Relaxed surfaces of CaNbO3 (Pnma)

Miller indices refer to the conventional cell with roughly a = 5.7 Å, b = 8.0 Å, c = 5.6 Å. A slab's termination, or an adsorbate's site, needn't be the most stable one. Unless it was free, the lattice is the bulk crystal's, which may come from another functional.

A (001) slab with H added as an adsorbate (8 Ca, 1 H, 8 Nb and 24 O atoms), relaxed in RPBE with the first 28 atoms held:
41
Lattice="5.7186 0 0 0 8.0041 0 0 0 25.6646" pbc="T T F"
O 4.665 0.103 6.467
O 4.665 3.9 6.467
O 2.676 6.003 7.008
Ca 0.246 6.003 7.102
Ca 0.264 2.001 7.34
Nb 3.068 4.041 7.39
Nb 3.068 7.965 7.39
O 2.689 2.001 7.626
O 1.118 4.308 8.54
O 1.118 7.698 8.54
O 3.898 4.267 9.183
O 3.898 7.739 9.183
O 5.533 2.001 9.707
Nb 5.682 0.008 10.168
Ca 3.053 2.001 10.157
Nb 5.682 3.995 10.168
Ca 2.5 6.003 10.154
O 0.064 6.003 10.627
O 1.652 0.341 11.304
O 1.652 3.661 11.304
O 4.511 0.341 11.86
O 4.511 3.661 11.86
O 2.923 6.003 12.538
Nb 2.822 0.008 12.997
Ca 0.194 2.001 13.007
Nb 2.822 3.995 12.997
Ca 5.36 6.003 13.011
O 2.674 2.001 13.458
O 1.029 7.751 13.94
O 1.03 4.239 13.96
O 3.929 4.316 14.613
O 3.959 7.66 14.604
O 5.553 1.965 15.463
Nb 0.26 7.971 15.737
Nb 0.175 4.017 15.829
Ca 3.165 2.074 15.915
O 5.648 6.032 16.028
Ca 3.188 5.946 16.154
O 1.84 0.134 16.674
O 1.751 3.881 16.726
H 4.481 3.821 17.104

A (001) slab (8 Ca, 8 Nb and 24 O atoms), relaxed in RPBE with the first 28 atoms held:
40
Lattice="5.7186 0 0 0 8.0041 0 0 0 25.6646" pbc="T T F"
O 4.665 0.103 6.467
O 4.665 3.9 6.467
O 2.676 6.003 7.008
Ca 0.246 6.003 7.102
Ca 0.264 2.001 7.34
Nb 3.068 4.041 7.39
Nb 3.068 7.965 7.39
O 2.689 2.001 7.626
O 1.118 4.308 8.54
O 1.118 7.698 8.54
O 3.898 4.267 9.183
O 3.898 7.739 9.183
O 5.533 2.001 9.707
Nb 5.682 0.008 10.168
Ca 3.053 2.001 10.157
Nb 5.682 3.995 10.168
Ca 2.5 6.003 10.154
O 0.064 6.003 10.627
O 1.652 0.341 11.304
O 1.652 3.661 11.304
O 4.511 0.341 11.86
O 4.511 3.661 11.86
O 2.923 6.003 12.538
Nb 2.822 0.008 12.997
Ca 0.194 2.001 13.007
Nb 2.822 3.995 12.997
Ca 5.36 6.003 13.011
O 2.674 2.001 13.458
O 1.037 4.263 13.98
O 1.038 7.74 13.98
O 3.973 4.314 14.625
O 3.976 7.694 14.623
O 5.548 2.001 15.533
Ca 3.124 2.009 15.833
Nb 0.209 4.047 15.775
Nb 0.209 7.973 15.772
Ca 3.111 6.007 16.065
O 5.545 6.005 16.148
O 1.804 0.112 16.7
O 1.802 3.893 16.703

A (100) slab (8 Ca, 8 Nb and 24 O atoms), relaxed in RPBE:
40
Lattice="5.5889 0 0 0 8.0041 0 0 0 25.9495" pbc="T T F"
O 1.054 4.137 7.747
O 1.054 7.869 7.747
Ca 0.076 2.001 8.499
O 3.216 6.003 8.544
Nb 2.639 4.056 8.728
Nb 2.639 7.95 8.728
O 2.495 2.001 8.804
Ca 5.514 6.003 8.799
O 4.486 0.305 9.802
O 4.486 3.697 9.802
O 1.767 4.292 10.491
O 1.767 7.714 10.491
Ca 2.871 2.001 11.248
O 5.175 6.003 11.378
Nb 5.585 4.011 11.526
Nb 5.585 7.995 11.526
O 0.42 2.001 11.625
Ca 2.789 6.003 11.89
O 3.931 0.306 12.712
O 3.931 3.696 12.712
O 1.137 4.308 13.237
O 1.137 7.698 13.237
Ca 5.584 2.001 14.06
O 3.214 6.003 14.325
Nb 2.79 0.009 14.424
Nb 2.79 3.993 14.424
O 2.38 2.001 14.572
Ca 0.076 6.003 14.701
O 4.562 0.29 15.459
O 4.562 3.712 15.459
O 1.691 4.307 16.147
O 1.691 7.699 16.147
O 5.29 6.003 17.145
Nb 5.433 0.054 17.222
Ca 2.719 2.001 17.15
Nb 5.433 3.948 17.222
O 0.421 2.001 17.405
Ca 2.87 6.003 17.451
O 3.848 0.135 18.202
O 3.848 3.867 18.202

A (100) slab with H added as an adsorbate (8 Ca, 1 H, 8 Nb and 24 O atoms), relaxed in RPBE with the first 28 atoms held:
41
Lattice="5.5889 0 0 0 8.0041 0 0 0 25.9495" pbc="T T F"
O 1.054 4.137 6.497
O 1.054 7.869 6.497
Ca 0.076 2.001 7.249
O 3.216 6.003 7.294
Nb 2.639 4.056 7.478
Ca 5.514 6.003 7.549
Nb 2.639 7.95 7.478
O 2.495 2.001 7.554
O 4.486 0.305 8.552
O 4.486 3.697 8.552
O 1.767 4.292 9.241
O 1.767 7.714 9.241
Ca 2.871 2.001 9.998
O 5.175 6.003 10.128
Nb 5.585 4.011 10.276
Nb 5.585 7.995 10.276
O 0.42 2.001 10.375
Ca 2.789 6.003 10.64
O 3.931 0.306 11.462
O 3.931 3.696 11.462
O 1.137 4.308 11.987
O 1.137 7.698 11.987
Ca 5.584 2.001 12.81
O 3.214 6.003 13.075
Nb 2.79 0.009 13.174
Nb 2.79 3.993 13.174
O 2.38 2.001 13.322
Ca 0.076 6.003 13.451
O 4.563 0.315 14.18
O 4.548 3.717 14.206
O 1.733 4.315 14.865
O 1.682 7.667 14.905
O 5.231 6.027 15.84
Nb 5.413 0.073 15.91
Ca 2.73 2.079 15.958
O 0.406 1.991 16.087
Nb 5.516 4 16.067
Ca 2.823 5.898 16.343
O 3.858 0.16 16.925
O 3.936 3.835 16.99
H 1.193 4.51 17.399

A (001) slab with C added as an adsorbate (1 C, 8 Ca, 8 Nb and 24 O atoms), relaxed in RPBE with the first 28 atoms held:
41
Lattice="5.7186 0 0 0 8.0041 0 0 0 25.6646" pbc="T T F"
O 4.665 0.103 6.467
O 4.665 3.9 6.467
O 2.676 6.003 7.008
Ca 0.246 6.003 7.102
Ca 0.264 2.001 7.34
Nb 3.068 4.041 7.39
Nb 3.068 7.965 7.39
O 2.689 2.001 7.626
O 1.118 4.308 8.54
O 1.118 7.698 8.54
O 3.898 4.267 9.183
O 3.898 7.739 9.183
O 5.533 2.001 9.707
Nb 5.682 0.008 10.168
Ca 3.053 2.001 10.157
Nb 5.682 3.995 10.168
Ca 2.5 6.003 10.154
O 0.064 6.003 10.627
O 1.652 0.341 11.304
O 1.652 3.661 11.304
O 4.511 0.341 11.86
O 4.511 3.661 11.86
O 2.923 6.003 12.538
Nb 2.822 0.008 12.997
Ca 0.194 2.001 13.007
Nb 2.822 3.995 12.997
Ca 5.36 6.003 13.011
O 2.674 2.001 13.458
O 1.06 4.369 14.079
O 1.06 7.637 14.079
O 3.99 4.277 14.606
O 3.99 7.73 14.606
O 0.32 2.001 15.18
Ca 2.774 2.001 15.944
Nb 0.135 4.035 15.883
Nb 0.135 7.971 15.883
Ca 2.978 6.003 15.954
O 5.353 6.003 16.337
C 5.233 2.001 16.458
O 1.787 4.098 16.725
O 1.787 7.908 16.725

A (001) slab with C added as an adsorbate (1 C, 8 Ca, 8 Nb and 24 O atoms), relaxed in RPBE with the first 28 atoms held:
41
Lattice="5.7186 0 0 0 8.0041 0 0 0 25.6646" pbc="T T F"
O 4.665 0.103 6.467
O 4.665 3.9 6.467
O 2.676 6.003 7.008
Ca 0.246 6.003 7.102
Ca 0.264 2.001 7.34
Nb 3.068 4.041 7.39
Nb 3.068 7.965 7.39
O 2.689 2.001 7.626
O 1.118 4.308 8.54
O 1.118 7.698 8.54
O 3.898 4.267 9.183
O 3.898 7.739 9.183
O 5.533 2.001 9.707
Nb 5.682 0.008 10.168
Ca 3.053 2.001 10.157
Nb 5.682 3.995 10.168
Ca 2.5 6.003 10.154
O 0.064 6.003 10.627
O 1.652 0.341 11.304
O 1.652 3.661 11.304
O 4.511 0.341 11.86
O 4.511 3.661 11.86
O 2.923 6.003 12.538
Nb 2.822 0.008 12.997
Ca 0.194 2.001 13.007
Nb 2.822 3.995 12.997
Ca 5.36 6.003 13.011
O 2.674 2.001 13.458
O 1.125 4.271 13.767
O 1.046 7.652 14.027
O 4.037 7.781 14.38
O 3.992 4.386 14.49
O 5.619 1.855 15.675
Nb 0.179 7.931 15.756
Nb 5.212 3.916 16.16
O 5.007 6.451 16.441
O 1.673 7.969 16.864
O 1.206 4.246 16.963
Ca 2.238 2.312 17.078
Ca 2.798 5.761 17.157
C 4.066 3.697 17.58

A (001) slab with C added as an adsorbate (1 C, 8 Ca, 8 Nb and 24 O atoms), relaxed in RPBE with the first 28 atoms held:
41
Lattice="5.7186 0 0 0 8.0041 0 0 0 25.6646" pbc="T T F"
O 4.665 0.103 6.467
O 4.665 3.9 6.467
O 2.676 6.003 7.008
Ca 0.246 6.003 7.102
Ca 0.264 2.001 7.34
Nb 3.068 4.041 7.39
Nb 3.068 7.965 7.39
O 2.689 2.001 7.626
O 1.118 4.308 8.54
O 1.118 7.698 8.54
O 3.898 4.267 9.183
O 3.898 7.739 9.183
O 5.533 2.001 9.707
Nb 5.682 0.008 10.168
Ca 3.053 2.001 10.157
Nb 5.682 3.995 10.168
Ca 2.5 6.003 10.154
O 0.064 6.003 10.627
O 1.652 0.341 11.304
O 1.652 3.661 11.304
O 4.511 0.341 11.86
O 4.511 3.661 11.86
O 2.923 6.003 12.538
Nb 2.822 0.008 12.997
Ca 0.194 2.001 13.007
Nb 2.822 3.995 12.997
Ca 5.36 6.003 13.011
O 2.674 2.001 13.458
O 1.011 4.267 14
O 1.002 7.736 14.002
O 3.914 4.337 14.562
O 3.961 7.723 14.616
O 5.472 1.922 15.634
Nb 0.212 7.94 15.743
Ca 3.078 2.006 15.85
Nb 0.251 4.04 15.871
Ca 3.088 5.968 16.125
O 5.465 6.108 16.252
O 1.826 0.078 16.629
C 1.845 3.917 16.876
O 3.044 3.87 17.402
